Relaxed point defects in NdSBr (P21/c)

Each is one defect in a periodic cell, named by the atoms that it adds and removes. Nearby atoms may have rearranged, and its site needn't be the most stable one. Unless it was free, the lattice is the bulk crystal's, which may come from another functional.

Zr in place of one Nd atom (Br16Nd15S16Zr, charge +1), relaxed in r2SCAN+rVV10:
48
Lattice="5.8378 -7.086 6.8394 5.8378 7.086 6.8394 -8.0542 -7.086 6.825" pbc="T T T"
Zr 0.873 0.228 1.964
S -0.038 -1.703 3.396
Br 2.065 0.785 4.746
Nd 0.435 -3.784 5.406
Br 3.266 -2.806 5.362
S -1.462 -5.37 6.781
S 5.457 1.724 6.797
S 5.552 -5.495 6.895
S -0.753 -1.714 6.869
Br -5.511 -4.501 8.338
Br 1.557 -4.36 8.3
Nd -2.641 -3.311 8.28
Nd 4.358 -3.292 8.277
Br 1.566 2.714 8.256
Nd 4.372 3.836 8.283
Br -4.548 -7.875 8.799
Br 2.639 -7.916 8.827
Nd -0.169 -6.838 8.809
Br 2.661 -0.798 8.764
Nd -0.168 0.256 8.8
Nd 6.767 0.253 8.824
S 5.069 -5.349 10.106
S -2.043 -5.253 10.202
S 4.921 1.907 10.22
S -1.358 -8.92 10.283
S -1.3 -1.851 10.308
S 5.642 -1.861 10.317
Nd -3.181 -7.33 11.699
Nd 3.803 -7.328 11.687
Br 0.983 -6.276 11.711
Nd 3.784 -0.232 11.694
Br 0.974 0.811 11.678
Br 7.91 0.769 11.742
Nd -0.717 -10.888 12.217
Br 2.072 -9.81 12.218
Nd -0.709 -3.801 12.233
Nd 6.277 -3.791 12.236
Br 2.088 -2.727 12.188
Br 9.115 -2.747 12.218
S 4.36 -5.358 13.584
S -1.835 -8.796 13.719
S 5.096 -1.706 13.718
S -1.757 -1.566 13.803
Br 0.399 -4.357 15.137
Nd 3.187 -3.276 15.085
Br 1.502 -7.93 15.628
S 3.773 -5.235 17.029
Nd 2.683 -7.33 18.518

Zr in place of one Nd atom (Br16Nd15S16Zr, charge -1, atomic moments summing to 1.2 μB), relaxed in r2SCAN+rVV10:
48
Lattice="5.8378 -7.086 6.8394 5.8378 7.086 6.8394 -8.0542 -7.086 6.825" pbc="T T T"
Zr 0.831 0.209 2.016
S -0.019 -1.804 3.447
Br 2.057 0.793 4.791
Nd 0.388 -3.769 5.371
Br 3.232 -2.777 5.386
S -1.494 -5.377 6.777
S 5.443 1.706 6.789
S 5.505 -5.454 6.861
S -0.756 -1.707 6.884
Br 1.601 2.689 8.226
Br -5.452 -4.469 8.277
Br 1.54 -4.377 8.28
Nd -2.652 -3.301 8.266
Nd 4.36 -3.323 8.284
Nd 4.449 3.898 8.281
Br -4.461 -7.954 8.841
Br 2.606 -7.938 8.83
Nd -0.192 -6.827 8.82
Br 2.635 -0.839 8.785
Nd 6.757 0.25 8.817
Nd -0.187 0.268 8.78
S 4.996 -5.269 10.157
S -2.064 -5.245 10.193
S 4.904 1.863 10.189
S -1.312 -8.924 10.311
S -1.293 -1.845 10.282
S 5.65 -1.842 10.317
Nd 3.881 -7.339 11.614
Nd -3.191 -7.334 11.68
Br 1.018 -6.236 11.666
Nd 3.791 -0.234 11.691
Br 0.987 0.826 11.65
Br 7.928 0.806 11.72
Br 2.047 -9.773 12.231
Nd -0.74 -3.774 12.247
Nd 6.249 -3.805 12.224
Br 2.086 -2.7 12.207
Br 9.084 -2.718 12.232
Nd -0.74 -10.912 12.257
S 4.341 -5.358 13.593
S -1.85 -8.791 13.717
S 5.111 -1.7 13.725
S -1.69 -1.624 13.754
Br 0.427 -4.408 15.115
Nd 3.206 -3.261 15.106
Br 1.498 -7.927 15.664
S 3.774 -5.234 17.03
Nd 2.723 -7.335 18.568

Zr in place of one Nd atom (Br16Nd15S16Zr, atomic moments summing to 0.7 μB), relaxed in r2SCAN+rVV10:
48
Lattice="5.8378 -7.086 6.8394 5.8378 7.086 6.8394 -8.0542 -7.086 6.825" pbc="T T T"
Zr 0.866 0.241 1.99
S -0.036 -1.783 3.401
Br 2.05 0.781 4.782
Nd 0.413 -3.766 5.381
Br 3.25 -2.794 5.377
S -1.475 -5.368 6.777
S 5.45 1.714 6.785
S 5.521 -5.478 6.874
S -0.752 -1.709 6.875
Br 1.564 2.707 8.248
Br -5.477 -4.472 8.316
Br 1.55 -4.364 8.286
Nd -2.653 -3.304 8.268
Nd 4.36 -3.301 8.285
Nd 4.378 3.833 8.282
Br -4.49 -7.918 8.839
Br 2.638 -7.92 8.806
Nd -0.175 -6.827 8.815
Br 2.641 -0.817 8.778
Nd -0.185 0.265 8.791
Nd 6.765 0.255 8.821
S 5.024 -5.288 10.141
S -2.051 -5.245 10.198
S 4.905 1.878 10.208
S -1.326 -8.922 10.299
S -1.301 -1.847 10.293
S 5.643 -1.837 10.318
Nd 3.86 -7.336 11.623
Nd -3.187 -7.339 11.68
Br 1.007 -6.247 11.678
Nd 3.779 -0.233 11.698
Br 0.976 0.821 11.666
Br 7.911 0.79 11.734
Nd -0.731 -10.903 12.245
Br 2.052 -9.789 12.228
Nd -0.726 -3.78 12.236
Nd 6.25 -3.793 12.226
Br 2.078 -2.71 12.204
Br 9.086 -2.747 12.219
S 4.343 -5.362 13.591
S -1.843 -8.789 13.718
S 5.098 -1.7 13.725
S -1.782 -1.601 13.78
Br 0.411 -4.38 15.12
Nd 3.194 -3.269 15.102
Br 1.5 -7.925 15.64
S 3.772 -5.234 17.034
Nd 2.686 -7.337 18.543

Zr in place of one Nd atom (Br16Nd15S16Zr, charge +1), relaxed in HSE06:
48
Lattice="5.8378 -7.086 6.8394 5.8378 7.086 6.8394 -8.0542 -7.086 6.825" pbc="T T T"
Zr 0.889 0.224 1.969
S -0.069 -1.69 3.397
Br 2.083 0.843 4.701
Nd 0.415 -3.772 5.406
Br 3.225 -2.75 5.429
S -1.436 -5.368 6.78
S 5.485 1.732 6.791
S 5.572 -5.496 6.894
S -0.775 -1.718 6.869
Br -5.462 -4.541 8.243
Br 1.591 -4.411 8.219
Br 1.602 2.665 8.179
Nd -2.614 -3.322 8.286
Nd 4.369 -3.302 8.275
Nd 4.387 3.82 8.292
Nd -0.176 -6.848 8.811
Br 2.634 -0.86 8.833
Nd -0.169 0.243 8.795
Nd 6.766 0.246 8.819
Br 2.613 -7.985 8.889
Br -4.566 -7.939 8.853
S 5.084 -5.358 10.103
S -2.015 -5.257 10.202
S 4.95 1.897 10.219
S -1.403 -8.913 10.28
S 5.615 -1.854 10.316
S -1.327 -1.838 10.312
Br 1.013 -6.201 11.648
Br 1.005 0.884 11.613
Nd -3.183 -7.312 11.698
Nd 3.798 -7.329 11.691
Nd 3.79 -0.223 11.699
Br 7.94 0.837 11.675
Nd -0.742 -10.874 12.213
Nd -0.721 -3.783 12.224
Nd 6.259 -3.776 12.237
Br 2.027 -9.785 12.311
Br 2.049 -2.671 12.272
Br 9.085 -2.703 12.304
S 4.392 -5.367 13.576
S -1.867 -8.793 13.716
S 5.071 -1.706 13.723
S -1.791 -1.567 13.812
Br 0.44 -4.406 15.049
Nd 3.212 -3.304 15.078
Br 1.475 -7.996 15.695
S 3.803 -5.249 17.028
Nd 2.686 -7.323 18.522

Zr in place of one Nd atom (Br16Nd15S16Zr, atomic moments summing to 0.7 μB), relaxed in HSE06:
48
Lattice="5.8378 -7.086 6.8394 5.8378 7.086 6.8394 -8.0542 -7.086 6.825" pbc="T T T"
Zr 0.874 0.233 1.993
S -0.084 -1.783 3.41
Br 2.083 0.848 4.725
Nd 0.392 -3.758 5.381
Br 3.207 -2.735 5.447
S -1.451 -5.368 6.775
S 5.478 1.718 6.779
S 5.544 -5.472 6.868
S -0.776 -1.711 6.873
Br -5.432 -4.507 8.23
Br 1.582 -4.415 8.21
Br 1.593 2.653 8.18
Nd -2.628 -3.314 8.27
Nd 4.371 -3.313 8.287
Nd 4.389 3.814 8.284
Nd -0.18 -6.835 8.814
Br 2.612 -0.874 8.848
Nd -0.191 0.249 8.789
Nd 6.76 0.245 8.813
Br -4.506 -7.994 8.897
Br 2.614 -7.984 8.871
S 5.038 -5.29 10.145
S -2.023 -5.25 10.196
S 4.933 1.866 10.206
S -1.353 -8.916 10.298
S -1.328 -1.839 10.296
S 5.617 -1.829 10.319
Nd 3.859 -7.323 11.631
Br 1.035 -6.177 11.614
Br 1.009 0.889 11.602
Nd -3.18 -7.327 11.677
Nd 3.787 -0.224 11.702
Br 7.942 0.851 11.663
Nd -0.747 -10.888 12.242
Nd -0.741 -3.765 12.229
Nd 6.229 -3.781 12.227
Br 2.018 -9.752 12.305
Br 2.041 -2.657 12.289
Br 9.047 -2.694 12.291
S 4.373 -5.365 13.592
S -1.874 -8.791 13.717
S 5.072 -1.7 13.729
S -1.813 -1.612 13.783
Br 0.45 -4.428 15.036
Nd 3.219 -3.288 15.104
Br 1.471 -7.985 15.708
S 3.804 -5.244 17.034
Nd 2.695 -7.328 18.546

Zr in place of one Nd atom (Br16Nd15S16Zr, charge -1, atomic moments summing to 1.2 μB), relaxed in HSE06:
48
Lattice="5.8378 -7.086 6.8394 5.8378 7.086 6.8394 -8.0542 -7.086 6.825" pbc="T T T"
Zr 0.796 0.2 2.041
S -0.081 -1.848 3.456
Br 2.079 0.858 4.746
Nd 0.371 -3.771 5.375
Br 3.177 -2.697 5.458
S -1.471 -5.376 6.777
S 5.517 -5.43 6.846
S 5.479 1.711 6.776
S -0.769 -1.71 6.883
Br -5.395 -4.513 8.195
Br 1.572 -4.434 8.211
Br 1.618 2.634 8.167
Nd -2.636 -3.303 8.259
Nd 4.372 -3.324 8.285
Nd 4.444 3.87 8.277
Nd -0.196 -6.834 8.82
Nd 6.753 0.24 8.808
Nd -0.196 0.254 8.779
Br -4.468 -8.027 8.902
Br 2.58 -8.01 8.888
Br 2.6 -0.895 8.864
S -2.038 -5.246 10.187
S 4.979 -5.238 10.177
S 4.932 1.846 10.186
S -1.33 -8.916 10.313
S -1.317 -1.84 10.284
S 5.634 -1.829 10.318
Nd 3.907 -7.326 11.599
Br 1.05 -6.174 11.596
Br 1.028 0.886 11.58
Br 7.967 0.871 11.645
Nd -3.182 -7.324 11.671
Nd 3.809 -0.227 11.693
Nd -0.743 -3.764 12.234
Nd 6.224 -3.791 12.227
Nd -0.739 -10.899 12.259
Br 2.028 -9.723 12.292
Br 2.059 -2.642 12.281
Br 9.036 -2.647 12.302
S 4.371 -5.361 13.6
S -1.878 -8.79 13.711
S -1.739 -1.663 13.748
S 5.084 -1.7 13.732
Br 0.47 -4.47 15.034
Nd 3.228 -3.275 15.118
Br 1.471 -7.981 15.734
S 3.815 -5.242 17.037
Nd 2.736 -7.328 18.577

One S vacancy (Br16Nd16S15, charge +2), relaxed in r2SCAN+rVV10:
47
Lattice="5.8378 -7.086 6.8394 5.8378 7.086 6.8394 -8.0542 -7.086 6.825" pbc="T T T"
Nd 0.982 0.254 1.967
S -0.189 -1.823 3.454
Br 2.089 0.658 4.958
Br 3.23 -2.838 5.24
Nd 0.371 -3.795 5.36
S 5.479 1.758 6.747
S -1.519 -5.353 6.795
S 5.47 -5.436 6.753
S -0.744 -1.692 6.857
Nd 4.162 -3.488 8.071
Br -5.435 -4.318 8.32
Br 1.392 -4.3 8.311
Nd -2.637 -3.266 8.269
Nd 4.342 3.836 8.269
Br 1.552 2.707 8.424
Br -4.24 -7.85 8.748
Br 2.682 -7.803 8.743
Nd 6.879 0.447 8.689
Nd -0.171 -6.851 8.783
Nd -0.128 0.201 8.842
Br 2.82 -0.894 8.948
S -2.026 -5.252 10.185
S 5.021 -5.015 10.229
S 4.914 1.763 10.184
S -1.257 -8.921 10.306
S -1.308 -1.842 10.282
Nd -3.127 -7.337 11.699
Nd 3.787 -7.302 11.669
Br 0.97 -6.292 11.724
Br 7.817 0.672 11.665
Nd 3.586 -0.104 11.821
Br 0.841 0.743 11.857
Br 2.109 -9.833 12.155
Nd -0.685 -3.764 12.182
Br 2.141 -2.757 12.191
Br 9.023 -2.772 12.173
Nd -0.71 -10.846 12.258
Nd 6.34 -3.985 12.447
S 5.175 -1.701 13.523
S 4.378 -5.433 13.669
S -1.852 -1.684 13.692
S -1.941 -8.822 13.927
Br 0.429 -4.239 15.137
Nd 3.271 -3.276 15.101
Br 1.545 -7.843 15.562
S 3.844 -5.233 17.033
Nd 2.652 -7.345 18.479

One S vacancy (Br16Nd16S15), relaxed in r2SCAN+rVV10:
47
Lattice="5.8378 -7.086 6.8394 5.8378 7.086 6.8394 -8.0542 -7.086 6.825" pbc="T T T"
Nd 0.946 0.254 1.967
S -0.187 -1.84 3.466
Br 2.083 0.774 4.905
Nd 0.388 -3.804 5.393
Br 3.212 -2.773 5.368
S -1.514 -5.387 6.764
S 5.418 -5.385 6.793
S 5.495 1.694 6.796
S -0.736 -1.699 6.881
Br -5.43 -4.354 8.306
Br 1.49 -4.324 8.325
Nd -2.61 -3.292 8.267
Nd 4.309 -3.293 8.321
Br 1.53 2.769 8.313
Nd 4.341 3.795 8.275
Br -4.288 -7.893 8.781
Br 2.665 -7.854 8.771
Nd -0.176 -6.832 8.781
Br 2.7 -0.79 8.79
Nd -0.135 0.249 8.819
Nd 6.758 0.227 8.839
S -2.045 -5.253 10.2
S 4.95 -5.184 10.213
S 4.927 1.835 10.196
S -1.273 -8.93 10.306
S -1.283 -1.844 10.298
Nd -3.151 -7.353 11.712
Nd 3.799 -7.323 11.689
Br 0.982 -6.288 11.703
Nd 3.811 -0.273 11.653
Br 7.864 0.727 11.749
Br 0.988 0.805 11.714
Nd -0.734 -10.896 12.243
Br 2.075 -9.8 12.207
Nd -0.701 -3.8 12.22
Nd 6.241 -3.789 12.21
Br 9.059 -2.763 12.17
Br 2.112 -2.749 12.19
S 4.402 -5.381 13.618
S 5.145 -1.693 13.642
S -1.838 -1.703 13.709
S -1.86 -8.823 13.81
Nd 3.254 -3.291 15.097
Br 0.438 -4.362 15.151
Br 1.529 -7.888 15.625
S 3.804 -5.249 17.028
Nd 2.672 -7.338 18.524

One S vacancy (Br16Nd16S15, charge +1, atomic moments summing to 0.3 μB), relaxed in r2SCAN+rVV10:
47
Lattice="5.8378 -7.086 6.8394 5.8378 7.086 6.8394 -8.0542 -7.086 6.825" pbc="T T T"
Nd 0.962 0.25 1.965
S -0.19 -1.834 3.456
Br 2.077 0.719 4.939
Br 3.23 -2.808 5.316
Nd 0.385 -3.797 5.375
S -1.51 -5.379 6.772
S 5.44 -5.4 6.783
S 5.488 1.727 6.77
S -0.741 -1.699 6.869
Nd 4.258 -3.369 8.221
Br -5.44 -4.325 8.323
Br 1.46 -4.313 8.31
Nd -2.625 -3.283 8.263
Nd 4.337 3.818 8.265
Br 1.527 2.753 8.351
Br -4.264 -7.859 8.763
Br 2.675 -7.83 8.753
Nd -0.17 -6.841 8.787
Br 2.73 -0.822 8.837
Nd -0.135 0.225 8.828
Nd 6.808 0.332 8.766
S -2.033 -5.249 10.189
S 4.976 -5.131 10.222
S 4.917 1.815 10.184
S -1.27 -8.925 10.31
S -1.305 -1.841 10.287
Nd -3.145 -7.339 11.701
Nd 3.789 -7.319 11.681
Br 0.971 -6.293 11.721
Nd 3.73 -0.203 11.718
Br 7.835 0.697 11.71
Br 0.937 0.766 11.787
Nd -0.72 -10.872 12.249
Br 2.095 -9.831 12.174
Nd -0.695 -3.778 12.199
Br 2.135 -2.767 12.183
Br 9.039 -2.772 12.166
Nd 6.274 -3.87 12.314
S 4.386 -5.404 13.642
S 5.149 -1.7 13.614
S -1.848 -1.69 13.696
S -1.893 -8.812 13.846
Nd 3.254 -3.285 15.109
Br 0.417 -4.305 15.155
Br 1.542 -7.85 15.585
S 3.828 -5.242 17.037
Nd 2.657 -7.336 18.505
